Relaxed crystal structures

LiAlSnS4 (I-4), relaxed in r2SCAN+rVV10:
{"group": "I-4", "cell": {"a": 5.618, "c": 10.113}, "sites": [["Li", "2a", 0, 0, 0], ["Sn", "2b", 0, 0, 0.5], ["Al", "2c", 0, 0.5, 0.25], ["S", "8g", 0.2467, 0.2577, 0.1367]]}

LiAlSiS4 (I-4), relaxed in r2SCAN+rVV10:
{"group": "I-4", "cell": {"a": 5.46, "c": 9.554}, "sites": [["Li", "2a", 0, 0, 0], ["Si", "2b", 0, 0, 0.5], ["Al", "2c", 0, 0.5, 0.25], ["S", "8g", 0.2739, 0.2743, 0.1285]]}

LiAlSiS4 (P-42c), relaxed in r2SCAN+rVV10:
{"group": "P-42c", "cell": {"a": 5.676, "c": 11.15}, "sites": [["Al", "2a", 0, 0, 0.25], ["Li", "2b", 0.5, 0, 0.25], ["Si", "2e", 0, 0, 0], ["S", "8n", 0.2131, 0.2079, 0.1177]]}

MgBeSiS4 (I-4), relaxed in r2SCAN+rVV10:
{"group": "I-4", "cell": {"a": 5.497, "c": 9.131}, "sites": [["Mg", "2a", 0, 0, 0], ["Be", "2b", 0, 0, 0.5], ["Si", "2c", 0, 0.5, 0.25], ["S", "8g", 0.2594, 0.2919, 0.1308]]}

LiAlSiS4 (C2221), relaxed in r2SCAN+rVV10:
{"group": "C222_1", "cell": {"a": 8.787, "b": 8.16, "c": 8.212}, "sites": [["Al", "4a", 0.1805, 0, 0], ["Li", "4a", 0.8119, 0, 0], ["Si", "4b", 0, 0.3344, 0.25], ["S", "8c", 0.0112, 0.2112, 0.0228], ["S", "8c", 0.1945, 0.4912, 0.2636]]}

LiAlSiS4 (I-4), relaxed in r2SCAN+rVV10:
{"group": "I-4", "cell": {"a": 5.647, "c": 9.175}, "sites": [["Li", "2a", 0, 0, 0], ["Al", "2b", 0, 0, 0.5], ["Si", "2c", 0, 0.5, 0.25], ["S", "8g", 0.2172, 0.2577, 0.3673]]}

LiAlSiS4 (Pc), relaxed in r2SCAN+rVV10:
{"group": "Pn", "cell": {"a": 7.885, "b": 6.159, "c": 5.992, "beta": 89.94}, "sites": [["Al", "2a", 0.25, 0.3153, 0], ["Li", "2a", 0.7567, 0.3203, -0.0064], ["Si", "2a", 0.0013, 0.8213, -0.0015], ["S", "2a", 0.2671, 0.3025, 0.3782], ["S", "2a", 0.7313, 0.3313, 0.3965], ["S", "2a", 0.9921, 0.8159, 0.3544], ["S", "2a", 0.5162, 0.855, 0.3737]]}

LiAlSiS4 (C2221), relaxed in r2SCAN+rVV10:
{"group": "C222_1", "cell": {"a": 9.409, "b": 9.042, "c": 7.047}, "sites": [["Al", "4a", 0.1511, 0, 0], ["Si", "4a", 0.845, 0, 0], ["Li", "4b", 0, 0.3459, 0.25], ["S", "8c", 0.9876, 0.1821, -0.0138], ["S", "8c", 0.2057, 0.5151, 0.2404]]}

LiSiBS4 (I-4), relaxed in r2SCAN+rVV10:
{"group": "I-4", "cell": {"a": 5.468, "c": 8.463}, "sites": [["Li", "2a", 0, 0, 0], ["Si", "2b", 0, 0, 0.5], ["B", "2c", 0, 0.5, 0.25], ["S", "8g", 0.2367, 0.3034, 0.137]]}

LiAlSiS4 (Pc), relaxed in r2SCAN+rVV10:
{"group": "Pn", "cell": {"a": 7.029, "b": 6.831, "c": 5.977, "beta": 90.19}, "sites": [["Al", "2a", 0.25, 0.3576, 0], ["Si", "2a", 0.751, 0.3431, 0.0027], ["Li", "2a", -0.0027, 0.845, -0.0028], ["S", "2a", 0.2403, 0.3661, 0.3799], ["S", "2a", 0.7625, 0.3384, 0.3591], ["S", "2a", 0.0081, 0.827, 0.4031], ["S", "2a", 0.4919, 0.8137, 0.3765]]}
